Relaxed point defects in ZnO (Fm-3m)

Each is one defect in a periodic cell, named by the atoms that it adds and removes. Nearby atoms may have rearranged, and its site needn't be the most stable one. Unless it was free, the lattice is the bulk crystal's, which may come from another functional.

One interstitial H atom (HO36Zn36, charge +1), loosely relaxed in r2SCAN:
73
Lattice="0 -4.2675 8.5349 8.5349 0 4.2675 -4.2675 8.5349 0" pbc="T T T"
O -2.113 4.241 0.012
H 0.25 1.55 0.582
O 0.006 0.09 2.031
Zn 2.117 0.014 2.118
O 2.085 2.143 2.104
Zn -2.136 4.263 2.138
Zn 2.143 4.253 2.137
O -2.146 6.408 2.121
Zn 0.002 6.411 2.146
O -0.003 4.263 2.152
Zn -0.023 2.202 2.392
O 6.429 -0.005 4.247
O -4.249 6.409 4.237
Zn 0.008 -0.012 4.298
O 2.116 0.009 4.259
Zn 4.267 -0.009 4.266
Zn 2.153 2.126 4.3
O 4.26 2.114 4.266
Zn 6.356 2.122 4.272
O 2.12 4.238 4.276
Zn 4.272 4.225 4.273
O -2.121 4.262 4.28
Zn 0.001 4.293 4.315
O 4.269 6.297 4.271
Zn -2.121 6.405 4.259
O 0.001 6.411 4.263
Zn 2.117 6.361 4.268
O 0.001 2.122 4.372
Zn 0.021 -2.161 6.331
O 2.145 -2.128 6.403
O 0.012 -0.028 6.44
Zn 2.139 -0.002 6.407
O 4.29 -0.007 6.397
Zn 6.434 0.001 6.39
O -2.135 2.12 6.434
Zn 0.01 2.129 6.443
O 2.146 2.12 6.427
Zn 4.279 2.116 6.417
O 6.435 2.133 6.406
O 4.277 4.233 6.413
Zn -2.122 4.265 6.411
O 0.012 4.282 6.426
Zn 2.147 4.254 6.413
Zn 0.03 6.406 6.394
O 2.167 6.4 6.389
Zn 4.275 6.37 6.408
O -0.033 -2.056 8.452
Zn 2.273 -2.109 8.508
O 4.318 -2.139 8.536
Zn 6.424 -2.141 8.532
O 2.146 -0.012 8.542
Zn 4.305 -0.007 8.528
O 6.442 -0.003 8.532
Zn -2.115 2.104 8.54
Zn 2.157 2.13 8.545
O 4.29 2.109 8.543
Zn 4.282 4.244 8.533
O -2.177 4.302 8.52
Zn 0.016 4.263 8.541
O 2.159 4.26 8.542
Zn 0.021 0.06 8.564
Zn 6.391 2.126 8.579
O 0.005 2.152 8.555
Zn 4.274 2.071 10.643
O 4.257 -4.258 10.663
Zn 4.282 -2.144 10.671
O 6.43 -2.147 10.672
O 4.282 -0.039 10.664
Zn 6.426 -0.025 10.684
O 2.145 2.118 10.676
Zn 2.133 4.263 10.659
O 4.278 4.25 10.667
Zn 4.244 4.01 12.72

One interstitial H atom (HO36Zn36, charge -1), loosely relaxed in r2SCAN:
73
Lattice="0 -4.2675 8.5349 8.5349 0 4.2675 -4.2675 8.5349 0" pbc="T T T"
Zn -4.264 8.523 0.008
Zn 2.122 0.009 2.127
Zn -0.002 2.131 2.135
O 2.174 2.133 2.134
Zn -2.145 4.275 2.141
O -0.001 4.334 2.094
O -2.142 6.404 2.126
Zn -0.001 6.427 2.119
O 0.015 8.53 2.147
O -0.024 -0.025 2.173
Zn 2.158 4.275 2.162
O 0.046 2.311 4.135
Zn -0.014 -0.017 4.24
O 2.08 -0.004 4.237
Zn 4.242 0.008 4.24
O -2.168 4.283 4.237
O 2.171 4.298 4.234
O -0.01 6.392 4.244
O 6.381 0.011 4.268
O 4.26 2.141 4.263
Zn 2.129 2.151 4.253
Zn 6.404 2.154 4.265
Zn -0.006 4.314 4.26
Zn 4.278 4.283 4.265
Zn -2.149 6.402 4.267
Zn 2.13 6.409 4.253
O 4.252 6.437 4.284
H -0.912 0.778 5.422
O 4.186 0 6.306
Zn 6.368 0 6.333
O 2.207 -2.229 6.397
Zn 0.016 -2.148 6.434
Zn 2.186 -0.02 6.409
Zn -0.008 2.062 6.368
O 2.115 2.146 6.382
Zn 4.265 2.138 6.396
O 6.371 2.165 6.388
O -2.239 2.267 6.438
O 0.019 4.218 6.38
Zn -2.125 4.276 6.393
Zn 2.12 4.259 6.384
O 4.249 4.285 6.385
Zn 0.01 6.387 6.402
O 2.102 6.362 6.357
Zn 4.248 6.401 6.397
O 0.297 -0.228 6.748
O 6.171 -0.067 8.309
O 4.249 -2.197 8.534
Zn 2.126 -2.13 8.534
Zn 6.376 -2.121 8.512
O 8.508 -2.107 8.536
O -2.138 0.022 8.524
Zn 4.234 0.002 8.54
Zn -2.138 2.149 8.533
Zn 2.128 2.137 8.522
Zn 6.413 2.093 8.537
O 0.007 2.166 8.505
O 4.255 2.178 8.515
Zn -0.01 4.26 8.505
O 2.138 4.285 8.534
Zn 4.261 4.274 8.533
O -0.003 -2.225 8.642
Zn 0.026 -0.007 8.633
O -2.136 4.267 8.577
O 2.249 0.009 8.65
Zn 4.27 -2.114 10.656
O 6.393 -2.085 10.669
O 4.332 0.024 10.701
Zn 6.427 0.012 10.666
O 2.151 2.164 10.666
Zn 4.25 2.158 10.663
Zn 2.129 4.292 10.656
O 4.221 4.33 10.671

One interstitial B atom (BO36Zn36, charge +3), loosely relaxed in r2SCAN:
73
Lattice="0 -4.2675 8.5349 8.5349 0 4.2675 -4.2675 8.5349 0" pbc="T T T"
O -2.124 4.279 0.035
O 0.013 0.011 2.057
Zn 2.175 0.003 2.054
Zn -0.015 2.122 2.075
O 2.061 2.119 2.147
Zn -2.121 4.314 2.111
Zn 2.082 4.257 2.144
O -0.022 4.212 2.209
O -2.143 6.432 2.159
Zn 0.007 6.41 2.167
Zn 0.245 -0.22 4.019
O 6.427 -0.024 4.242
O 4.296 2.144 4.235
O 4.314 6.347 4.22
O 2.196 0.028 4.282
Zn 4.303 -0.008 4.257
Zn 2.144 2.116 4.27
Zn 6.407 2.069 4.281
O 2.086 4.217 4.32
Zn 4.207 4.245 4.309
O -2.105 4.306 4.293
Zn 0.001 4.3 4.296
Zn -2.069 6.387 4.272
O 0.026 6.427 4.291
Zn 2.134 6.403 4.266
O -0.185 1.928 4.475
B -1.054 1.046 5.346
O -0.192 0.182 6.213
O -1.933 1.923 6.211
Zn 4.289 6.358 6.341
Zn -0.012 -2.155 6.37
Zn 4.282 -2.082 6.409
O 2.09 -2.048 6.382
Zn 2.158 0.027 6.39
Zn 6.433 0 6.372
O 2.169 2.119 6.389
Zn 4.245 2.119 6.353
O 6.428 2.109 6.363
O 4.293 4.24 6.427
Zn -2.122 4.326 6.384
O -0.012 4.345 6.412
Zn 2.175 4.326 6.422
O 2.188 6.448 6.448
O 4.348 0.021 6.457
Zn 0.22 2.381 6.639
Zn 6.184 2.354 8.318
O -0.019 -2.091 8.448
Zn 2.101 -2.1 8.5
O 4.282 -2.06 8.548
Zn 6.405 -2.143 8.549
O 2.048 0.017 8.491
Zn 4.212 0.017 8.545
Zn -2.119 2.13 8.542
O 2.102 4.239 8.522
O -2.12 4.251 8.459
Zn 4.22 4.291 8.547
O 4.257 6.365 8.544
Zn -0.029 0.01 8.554
O -0.029 2.117 8.593
Zn 2.147 2.127 8.594
O 4.23 2.109 8.557
Zn -0.002 4.346 8.574
O 6.609 0.183 8.731
O 6.415 -2.196 10.638
O 4.323 4.188 10.645
O 4.253 -4.254 10.652
Zn 4.19 -2.175 10.663
O 4.191 -0.012 10.654
O 2.108 2.109 10.69
Zn 4.237 2.103 10.667
Zn 2.125 4.233 10.674
Zn 6.154 -0.244 10.888
Zn 4.277 4.253 12.749

One interstitial Mg atom (MgO36Zn36, charge +2), relaxed in r2SCAN:
73
Lattice="0 -4.2675 8.5349 8.5349 0 4.2675 -4.2675 8.5349 0" pbc="T T T"
Zn -0.021 0.036 0.056
Zn 2.422 0.387 1.936
O -2.007 6.252 2.003
Zn -2.144 4.231 2.145
Zn 0.007 6.421 2.117
O -0.067 0.074 2.216
Zn -0.032 2.18 2.168
O 2.106 2.27 2.2
O 0.012 4.277 2.167
Zn -3.144 7.31 2.999
O 2.056 0.005 4.246
Zn 4.263 4.199 4.226
Zn 2.042 6.453 4.192
O 4.248 6.452 4.235
O -0.031 -2.063 4.318
Zn 4.238 0.02 4.29
O 6.396 0.01 4.301
O 4.234 2.117 4.266
Zn 6.402 2.131 4.305
O -0.037 2.172 4.326
Zn 2.108 2.163 4.29
Zn 0.029 4.24 4.266
O 6.366 4.24 4.27
O -2.174 4.257 4.291
O 2.144 4.345 4.339
O -0.002 6.437 4.272
Mg -0.185 0.185 4.453
Zn -1.903 6.168 4.615
Zn 3.837 6.068 6.083
O -0.029 0.033 6.442
Zn 2.094 0.04 6.431
O 4.213 0.008 6.412
Zn 6.354 0.034 6.429
O 2.104 2.134 6.382
Zn 4.238 2.121 6.418
O 6.371 2.141 6.434
O -2.167 2.153 6.44
Zn 2.018 4.19 6.424
O 4.249 4.216 6.425
O -0.07 4.325 6.405
Zn -0.025 -2.102 6.462
O 2.1 -2.088 6.511
Zn 4.261 -2.094 6.512
Zn -0.042 2.171 6.455
Zn -2.181 4.225 6.496
O 2.013 6.464 6.476
Zn -2.154 2.134 8.531
O 0.008 2.181 8.521
Zn 2.123 2.157 8.544
O 4.232 2.163 8.549
Zn 0.038 4.289 8.52
O 2.13 4.308 8.513
O -0.004 -2.117 8.586
O 4.223 -2.12 8.613
Zn 6.383 -2.095 8.578
Zn 2.099 -2.016 8.553
Zn -0.033 0.032 8.564
Zn 4.243 0.045 8.561
O 6.354 0.042 8.591
O 2.113 0.052 8.553
Zn 6.33 2.173 8.563
O -2.162 4.292 8.571
Zn 4.239 4.305 8.554
O 4.323 -4.245 10.696
O 6.415 -2.116 10.687
Zn 4.352 -2.038 10.697
O 4.241 0.043 10.692
Zn 6.365 0.034 10.726
Zn 2.12 0.07 10.678
O 2.114 2.179 10.666
Zn 4.237 2.171 10.665
Zn 2.158 4.307 10.685
O 4.267 4.308 10.682

One interstitial Ag atom (AgO36Zn36, charge +1), loosely relaxed in r2SCAN:
73
Lattice="0 -4.2675 8.5349 8.5349 0 4.2675 -4.2675 8.5349 0" pbc="T T T"
O -2.145 4.278 0.049
O -0.007 -0.018 2.069
Zn 2.182 0.013 2.062
Zn 0.006 2.13 2.093
O 2.154 2.124 2.1
Zn -2.112 4.341 2.095
O -0.012 4.321 2.085
O -2.151 6.434 2.141
Zn 2.106 4.251 2.151
Zn 0.014 6.409 2.159
O 0.017 8.515 2.153
Zn 0.3 -0.297 3.965
O 0.161 2.308 4.073
O 2.2 -0.004 4.244
Zn 2.152 2.137 4.24
O 4.275 2.149 4.235
O -2.13 4.327 4.243
Zn 4.296 -0.014 4.26
O 6.398 -0.022 4.284
Zn 6.417 2.052 4.297
Zn 0.026 4.295 4.256
O 2.166 4.291 4.269
Zn 4.213 4.274 4.313
Zn -2.053 6.372 4.283
O 0.021 6.386 4.26
Zn 2.138 6.399 4.268
O 4.252 6.393 4.293
Ag -1.051 1.054 5.336
O 4.221 0.01 6.35
Zn 4.231 2.111 6.328
O 6.382 2.125 6.346
Zn 4.261 6.346 6.343
Zn 0.003 -2.168 6.416
O 2.174 -2.174 6.382
Zn 4.287 -2.102 6.417
Zn 2.159 -0.016 6.406
Zn 6.395 -0.027 6.383
O 2.181 2.145 6.39
O 4.296 4.236 6.427
Zn -2.132 4.309 6.407
O 0.017 4.336 6.391
Zn 2.185 4.322 6.389
O 2.143 6.37 6.378
O 0.177 -0.188 6.585
O -2.295 2.328 6.556
Zn 0.28 2.439 6.697
Zn 6.119 2.421 8.252
O 6.21 -0.17 8.371
O 4.233 -2.155 8.544
Zn 6.375 -2.16 8.531
Zn 2.114 -2.115 8.515
Zn 4.229 -0.007 8.536
O 4.213 2.152 8.538
Zn -4.25 4.247 8.506
O 2.102 4.256 8.518
O 4.256 6.344 8.524
O -0.018 -2.176 8.576
Zn 0.014 -0.005 8.564
O 2.173 0.017 8.575
Zn 2.163 2.116 8.61
Zn -2.137 2.161 8.55
O 0.003 2.164 8.6
O -2.126 4.302 8.554
Zn -0.014 4.339 8.583
Zn 4.194 4.301 8.556
Zn 4.197 -2.182 10.655
O 6.373 -2.205 10.675
O 4.207 0.007 10.683
O 2.152 2.138 10.686
Zn 4.25 2.139 10.692
Zn 2.126 4.236 10.682
O 4.217 4.312 10.657
Zn 6.107 -0.299 10.952

One interstitial Ag atom (AgO36Zn36, charge -1), loosely relaxed in r2SCAN:
73
Lattice="0 -4.2675 8.5349 8.5349 0 4.2675 -4.2675 8.5349 0" pbc="T T T"
O 0 -0.035 2.045
Zn 2.182 0.011 2.061
Zn 0.002 2.123 2.096
O 2.165 2.115 2.09
Zn -2.115 4.333 2.104
O -0.006 4.335 2.067
O -2.148 6.433 2.125
Zn 2.097 4.241 2.162
Zn 0.014 6.411 2.159
O 0.022 8.511 2.155
Zn 0.295 -0.283 3.966
O 0.185 2.335 4.043
O 2.223 -0.025 4.222
Zn 2.149 2.131 4.243
O 4.259 2.145 4.235
O -2.137 4.336 4.223
Zn 4.298 -0.015 4.255
O 6.388 -0.024 4.291
Zn 6.417 2.06 4.291
Zn 0.023 4.29 4.266
O 2.172 4.3 4.271
Zn 4.216 4.272 4.317
O 6.378 4.27 4.335
Zn -2.057 6.375 4.281
O 0.024 6.375 4.253
Zn 2.14 6.397 4.27
O 4.24 6.393 4.3
Ag -1.051 1.04 5.336
O 4.199 0.004 6.332
Zn 4.239 2.113 6.334
O 6.359 2.134 6.332
Zn 4.261 6.346 6.347
Zn 0 -2.155 6.411
O 2.194 -2.197 6.38
Zn 4.296 -2.097 6.427
Zn 2.165 -0.012 6.398
Zn 6.403 -0.023 6.38
O 2.201 2.162 6.401
O 4.286 4.244 6.421
Zn -2.125 4.305 6.402
O 0.037 4.347 6.402
Zn 2.183 4.318 6.395
O 2.141 6.365 6.368
O 0.227 -0.214 6.629
O -2.327 2.357 6.574
Zn 0.272 2.422 6.68
O 6.163 -0.183 8.333
Zn 6.131 2.399 8.27
O 4.223 -2.167 8.55
Zn 2.108 -2.111 8.509
Zn 6.379 -2.147 8.537
Zn 4.222 -0.003 8.545
Zn -2.133 2.157 8.543
O 4.195 2.175 8.531
Zn -4.242 4.24 8.496
O 2.105 4.274 8.526
O 4.261 6.332 8.512
O -0.018 -2.192 8.598
Zn 0.01 0.001 8.567
O 2.195 0.018 8.596
Zn 2.155 2.12 8.606
O 0.025 2.184 8.614
O -2.117 4.308 8.562
Zn -0.011 4.334 8.579
Zn 4.201 4.296 8.555
Zn 4.2 -2.181 10.655
O 6.354 -2.215 10.694
O 4.182 -0.003 10.702
O 2.161 2.148 10.691
Zn 4.248 2.134 10.69
Zn 2.126 4.24 10.681
O 4.204 4.336 10.664
Zn 6.105 -0.282 10.943

One interstitial Ag atom (AgO36Zn36, atomic moments summing to 0.8 μB), loosely relaxed in r2SCAN:
73
Lattice="0 -4.2675 8.5349 8.5349 0 4.2675 -4.2675 8.5349 0" pbc="T T T"
O -2.149 4.275 0.059
O -0.007 -0.027 2.055
Zn 2.183 0.012 2.06
Zn 0.003 2.126 2.093
O 2.157 2.118 2.095
Zn -2.115 4.334 2.102
O -0.008 4.327 2.078
O -2.15 6.435 2.135
Zn 2.1 4.246 2.158
Zn 0.013 6.411 2.159
O 0.019 8.515 2.153
Zn 0.297 -0.284 3.961
O 0.168 2.317 4.055
O 2.211 -0.015 4.231
Zn 2.148 2.135 4.243
O 4.268 2.148 4.234
O -2.136 4.327 4.231
Zn 4.296 -0.014 4.256
O 6.391 -0.023 4.286
Zn 6.417 2.056 4.294
Zn 0.024 4.288 4.262
O 2.165 4.294 4.271
Zn 4.212 4.272 4.317
Zn -2.055 6.372 4.282
O 0.022 6.379 4.255
Zn 2.137 6.398 4.268
O 4.244 6.392 4.295
Ag -1.038 1.033 5.344
O 4.21 0.007 6.339
Zn 4.237 2.114 6.333
O 6.367 2.133 6.339
Zn 4.261 6.347 6.344
Zn 0.003 -2.161 6.413
O 2.186 -2.189 6.38
Zn 4.291 -2.101 6.421
Zn 2.168 -0.013 6.402
Zn 6.396 -0.024 6.378
O 2.194 2.154 6.393
O 4.289 4.244 6.422
Zn -2.127 4.305 6.403
O 0.028 4.34 6.395
Zn 2.184 4.321 6.394
O 2.141 6.37 6.374
O 0.214 -0.205 6.615
O -2.313 2.339 6.56
Zn 0.281 2.43 6.69
O 6.185 -0.167 8.349
Zn 6.133 2.399 8.267
O 4.229 -2.16 8.547
Zn 2.11 -2.112 8.511
Zn 6.378 -2.147 8.533
Zn 4.225 -0.004 8.541
Zn -2.136 2.158 8.544
O 4.206 2.167 8.532
Zn -4.247 4.243 8.499
O 2.103 4.265 8.522
O 4.257 6.342 8.519
O -0.019 -2.185 8.588
Zn 0.012 -0.003 8.569
O 2.187 0.019 8.588
Zn 2.161 2.119 8.611
O 0.015 2.175 8.608
O -2.121 4.303 8.556
Zn -0.012 4.338 8.581
Zn 4.201 4.299 8.554
Zn 4.196 -2.182 10.655
O 6.364 -2.208 10.683
O 4.19 0.003 10.693
O 2.156 2.145 10.689
Zn 4.247 2.138 10.691
Zn 2.126 4.241 10.68
O 4.211 4.325 10.661
Zn 6.098 -0.291 10.95

One interstitial F atom (FO36Zn36, charge -1), loosely relaxed in r2SCAN:
73
Lattice="0 -4.2675 8.5349 8.5349 0 4.2675 -4.2675 8.5349 0" pbc="T T T"
Zn -4.257 8.519 0.006
O 0.004 4.362 2.041
Zn 2.13 0.021 2.13
Zn 0.016 2.13 2.125
O 2.218 2.146 2.101
Zn -2.126 4.282 2.125
Zn 2.142 4.261 2.147
O -2.136 6.399 2.121
Zn 0.004 6.418 2.114
O -0.018 -0.023 2.173
O 0.028 8.506 2.162
O 0.214 2.392 4.041
Zn 0.045 -0.094 4.195
O 2.096 -0.02 4.227
Zn 2.164 2.158 4.235
O -2.153 4.26 4.236
O 2.214 4.322 4.226
O -0.008 6.373 4.239
Zn 4.249 -0.005 4.251
O 6.376 0.006 4.298
O 4.257 2.133 4.269
Zn 6.404 2.123 4.29
Zn 0.019 4.318 4.252
Zn 4.27 4.29 4.276
O 6.387 4.265 4.265
Zn -2.124 6.381 4.267
Zn 2.132 6.405 4.26
O 4.219 6.439 4.336
F -1.047 1.03 5.343
O 4.17 -0.005 6.306
O 2.101 6.322 6.341
Zn 0 -2.172 6.425
O 2.203 -2.238 6.387
Zn 2.161 -0.028 6.397
Zn 6.384 -0.018 6.359
O 2.129 2.146 6.401
Zn 4.261 2.124 6.387
O 6.376 2.15 6.418
Zn 0.072 2.206 6.438
O 0.023 4.233 6.385
Zn -2.128 4.29 6.417
Zn 2.146 4.263 6.373
O 4.273 4.259 6.403
Zn 0.017 6.395 6.413
Zn 4.246 6.387 6.398
O -2.365 2.375 6.611
O 0.251 -0.263 6.661
O 6.158 -0.233 8.281
O 4.227 -2.225 8.526
Zn 6.369 -2.173 8.509
Zn 2.128 -2.13 8.533
Zn 4.251 -0.017 8.539
Zn 2.154 2.132 8.54
O 0.02 2.175 8.498
O 4.284 2.161 8.518
Zn 6.351 2.195 8.486
Zn -0.024 4.27 8.531
O 2.138 4.277 8.533
Zn 4.255 4.274 8.54
O 4.269 6.397 8.518
O -0.012 -2.206 8.644
Zn 0.026 0.003 8.569
O 2.239 0.013 8.603
Zn -2.157 2.167 8.564
O -2.145 4.304 8.622
Zn 4.264 -2.132 10.646
O 6.362 -2.105 10.691
Zn 6.34 -0.056 10.748
O 4.316 0.018 10.689
O 2.166 2.161 10.659
Zn 4.233 2.153 10.686
Zn 2.12 4.283 10.671
O 4.179 4.358 10.672

One interstitial F atom (FO36Zn36, charge +1), loosely relaxed in r2SCAN:
73
Lattice="0 -4.2675 8.5349 8.5349 0 4.2675 -4.2675 8.5349 0" pbc="T T T"
O -2.069 4.236 0.099
Zn 2.079 -0.137 2.124
F 2.005 2.004 2.115
Zn -0.156 2.103 2.136
Zn -0.046 6.386 2.142
O -0.056 8.504 2.143
O -0.035 0.015 2.155
Zn -2.161 4.241 2.165
O -0.015 4.195 2.171
Zn 1.949 4.358 2.151
O -2.157 6.352 2.161
Zn -0.022 -0.015 4.24
O 2.119 0.008 4.238
O 6.355 0.003 4.248
O 0.001 2.102 4.244
O 4.208 2.121 4.23
O 2.132 4.221 4.242
O -0.014 6.358 4.249
Zn 4.238 -0.04 4.269
Zn 8.513 0.006 4.285
Zn 2.107 2.121 4.348
Zn 6.362 2.132 4.266
O -2.172 4.215 4.254
Zn -0.025 4.223 4.286
Zn -2.163 6.359 4.262
Zn 2.132 6.386 4.275
Zn 4.231 4.236 4.433
O 4.256 6.472 4.358
O 2.098 -2.18 6.337
Zn -0.025 -2.163 6.382
O -0.011 -0.025 6.356
Zn 2.09 -0.029 6.371
O 4.22 -0.034 6.369
Zn 6.367 -0.037 6.381
Zn 0 2.12 6.415
O 2.119 2.119 6.426
Zn 4.237 2.099 6.422
O 6.318 2.085 6.41
O -2.071 2.185 6.422
Zn -2.13 4.249 6.401
O 0.005 4.231 6.371
O 4.215 4.231 6.434
Zn 2.092 4.257 6.432
Zn -0.017 6.347 6.363
O 2.101 6.385 6.387
Zn 4.219 6.398 6.422
Zn 2.109 -2.159 8.425
O 4.214 -2.249 8.448
Zn 4.23 -0.043 8.395
O -0.014 -2.181 8.545
Zn 6.358 -2.155 8.517
O 2.016 -0.067 8.453
Zn -0.022 -0.038 8.538
O 6.336 -0.027 8.54
Zn -2.162 2.09 8.534
Zn 2.119 2.093 8.541
Zn -0.032 4.218 8.516
Zn 4.238 4.253 8.531
O 4.23 6.391 8.514
O -0.008 2.122 8.574
O 4.227 2.073 8.569
Zn 6.361 2.096 8.567
O 2.118 4.248 8.564
O -2.158 4.268 8.563
O 3.773 -0.493 10.282
Zn 4.354 -2.325 10.663
O 6.387 -2.141 10.665
Zn 6.526 -0.017 10.653
O 2.122 2.121 10.682
Zn 4.263 2.262 10.675
Zn 2.125 4.229 10.672
O 4.25 4.274 10.655
O 4.629 0.355 11.08

One interstitial S atom (O36SZn36, charge -2), loosely relaxed in r2SCAN:
73
Lattice="0 -4.2675 8.5349 8.5349 0 4.2675 -4.2675 8.5349 0" pbc="T T T"
O -0.012 4.419 1.998
O -0.01 -0.055 2.129
Zn 2.144 0.045 2.115
Zn 0.009 2.092 2.083
O 2.254 2.138 2.057
Zn -2.115 4.302 2.119
O -2.137 6.413 2.121
Zn 0.005 6.434 2.125
Zn 2.09 4.22 2.188
O 0.041 8.499 2.169
O 0.362 2.529 3.867
Zn 0.141 -0.172 4.102
O 2.146 -0.037 4.191
Zn 4.26 -0.007 4.235
Zn 2.193 2.158 4.222
O -2.152 4.293 4.209
O 2.255 4.346 4.247
O 0.009 6.364 4.223
O 6.359 -0.01 4.3
O 4.255 2.138 4.253
Zn 6.412 2.089 4.287
Zn 0.029 4.34 4.27
Zn 4.269 4.297 4.306
O 6.373 4.255 4.31
Zn -2.093 6.379 4.274
Zn 2.133 6.402 4.266
O 4.187 6.424 4.389
S -1.05 1.057 5.362
O 4.134 0.01 6.248
Zn 6.41 -0.034 6.319
O 2.108 6.285 6.323
O 2.266 -2.277 6.359
Zn -0.008 -2.197 6.411
Zn 4.32 -2.1 6.442
Zn 2.192 -0.014 6.391
Zn 4.252 2.115 6.364
O 2.177 2.164 6.411
O 6.346 2.153 6.371
O 4.289 4.246 6.424
Zn -2.092 4.306 6.402
O 0.051 4.275 6.385
Zn 2.176 4.272 6.373
Zn 4.243 6.363 6.401
Zn 0.184 2.306 6.546
O 0.414 -0.419 6.817
O -2.543 2.527 6.77
O 6.012 -0.353 8.136
Zn 6.253 2.271 8.383
O 4.196 -2.249 8.527
Zn 6.36 -2.19 8.51
Zn 2.098 -2.1 8.497
O 0.038 2.207 8.546
O 4.241 2.189 8.517
Zn -4.216 4.206 8.486
Zn -0.048 4.29 8.547
O 2.117 4.279 8.526
O 4.278 6.364 8.501
Zn 0.013 0.009 8.59
Zn 4.223 -0.013 8.567
Zn 2.159 2.126 8.578
Zn -2.153 2.177 8.597
Zn 4.233 4.284 8.554
O -0.037 -2.278 8.669
O 2.273 0.041 8.669
O -2.133 4.34 8.657
Zn 4.247 -2.144 10.623
O 6.324 -2.142 10.704
O 4.26 0.011 10.72
Zn 4.189 2.123 10.695
O 2.168 2.17 10.678
Zn 2.103 4.276 10.673
O 4.112 4.398 10.653
Zn 6.232 -0.145 10.844

One interstitial S atom (O36SZn36), relaxed in r2SCAN:
73
Lattice="0 -4.2675 8.5349 8.5349 0 4.2675 -4.2675 8.5349 0" pbc="T T T"
O 1.659 2.611 1.655
Zn 1.977 -0.307 2.003
O -0.052 0.017 2.145
Zn -0.195 2.146 2.139
Zn -2.181 4.255 2.124
O -0.111 4.379 2.135
O -2.192 6.332 2.133
Zn -0.005 6.388 2.151
S 2.589 1.675 2.585
Zn 0.059 0.002 4.27
Zn 4.255 0.014 4.252
O 6.428 -0.035 4.297
Zn 6.412 2.118 4.265
O -0.022 2.154 4.283
Zn 4.27 4.21 4.267
O -2.148 4.272 4.281
Zn -0.03 4.287 4.262
O 2.145 4.313 4.256
Zn -2.124 6.354 4.28
O 0.031 6.369 4.304
Zn 2.136 6.427 4.273
O 4.282 6.396 4.276
O 2.155 -0.183 4.45
O 4.448 2.115 4.457
Zn 2.02 2.271 4.572
O 2.12 -2.214 6.392
Zn 0.013 -2.121 6.353
O -0.011 0.033 6.392
Zn 2.151 0.003 6.414
O 4.304 -0.03 6.429
Zn 6.376 -0.005 6.405
O -2.144 2.143 6.39
Zn 4.281 2.126 6.45
Zn -2.127 4.24 6.391
O 0.006 4.254 6.408
Zn 2.115 4.32 6.447
O 4.252 4.276 6.409
Zn 0.005 6.398 6.376
O 2.137 6.397 6.404
Zn 4.212 6.354 6.384
Zn -0.033 2.147 6.458
O 6.396 2.147 6.481
O 2.128 2.195 6.471
Zn 2.128 -2.136 8.336
O -0.113 -2.135 8.424
O 2.134 0.112 8.421
O 4.254 -2.145 8.487
Zn 6.447 -2.117 8.479
Zn 0.008 -0.007 8.541
Zn 4.258 0.032 8.512
O 6.407 -0.007 8.548
Zn -2.145 2.074 8.499
O -0.036 2.143 8.523
O 4.28 2.148 8.528
Zn 2.121 2.181 8.547
O -2.155 4.253 8.505
O 2.138 4.284 8.527
Zn 4.269 4.266 8.537
O 4.259 6.396 8.517
Zn 6.392 2.126 8.562
Zn -0.003 4.263 8.595
Zn 4.574 -2.01 10.523
O 6.472 -2.131 10.609
O 4.283 0.024 10.647
Zn 6.46 0.035 10.656
Zn 2.138 0.194 10.669
O 2.214 2.138 10.655
Zn 4.295 2.143 10.675
O 0.186 4.084 10.69
Zn 2.18 4.254 10.675
O 4.26 4.254 10.652
Zn 8.509 -4.257 12.768
O 6.393 0.011 12.769

One interstitial S atom (O36SZn36, charge +2), loosely relaxed in r2SCAN:
73
Lattice="0 -4.2675 8.5349 8.5349 0 4.2675 -4.2675 8.5349 0" pbc="T T T"
O -2.051 4.189 0.034
S 1.028 1.466 1.858
O 2.315 2.479 1.963
Zn 2.362 -0.259 2.058
O -0.273 -0.172 2.062
Zn -2.275 4.355 2.079
O 0.027 4.388 2.1
O -2.151 6.36 2.127
Zn 0.069 6.42 2.131
Zn -0.564 2.657 2.735
Zn -0.011 -0.007 4.221
O 2.104 0.046 4.237
O 6.411 0.043 4.201
O 4.207 2.149 4.229
O -2.066 4.198 4.219
Zn 4.239 4.247 4.232
O 4.277 6.332 4.239
O -4.244 6.389 4.228
Zn -2.131 6.413 4.242
O -0.011 6.472 4.227
Zn 4.264 0.041 4.262
Zn 6.324 2.111 4.282
O 2.089 4.26 4.254
Zn 2.144 6.441 4.277
Zn 2.121 2.169 4.375
Zn 0.041 4.431 4.405
O 0.003 2.071 4.512
Zn 0.035 -2.148 6.282
O 2.156 -2.144 6.312
O 6.261 2.136 6.341
Zn 4.32 -2.091 6.363
Zn 2.126 0.036 6.362
O 4.266 0.009 6.387
Zn 6.323 0.014 6.389
Zn 4.223 2.145 6.421
O 2.154 2.159 6.438
Zn -2.095 4.244 6.396
O 0.02 4.307 6.415
Zn 2.135 4.279 6.417
O 4.232 4.277 6.385
O 2.091 6.357 6.36
Zn 4.209 6.38 6.377
O 0.035 -0.121 6.5
O -2.132 2.089 6.458
Zn 0.005 2.133 6.494
Zn 2.4 -2.059 8.276
O -2.018 4.168 8.437
O 4.369 -2.111 8.53
Zn 6.444 -2.116 8.496
O 2.171 0.031 8.47
Zn -2.104 2.092 8.508
Zn 2.157 2.157 8.531
Zn 0.059 4.273 8.505
Zn 4.283 4.263 8.529
Zn 0.061 0.035 8.561
Zn 4.287 0.019 8.556
O 6.416 0.007 8.568
O 0.048 2.138 8.55
O 4.264 2.157 8.567
O 2.168 4.295 8.557
Zn 6.285 2.072 8.723
O 0.464 -2.408 8.911
Zn 2.174 4.295 10.649
O 4.31 -4.227 10.656
Zn 4.379 -2.108 10.653
O 6.494 -2.138 10.735
O 4.334 0.008 10.677
Zn 6.452 -0.037 10.707
Zn 2.156 0.164 10.667
Zn 4.279 2.113 10.682
O 2.175 2.181 10.682
O 4.326 4.313 10.672
Zn 4.264 4.106 12.724
